Relaxed crystal structures

BaCrSe3 (P63/mmc), relaxed in r2SCAN:
{"group": "P6_3/mmc", "cell": {"a": 6.934, "c": 6.068}, "sites": [["Ba", "2d", "1/3", "2/3", 0.75], ["Cr", "2a", 0, 0, 0], ["Se", "6h", 0.1678, 0.3356, 0.25]]}
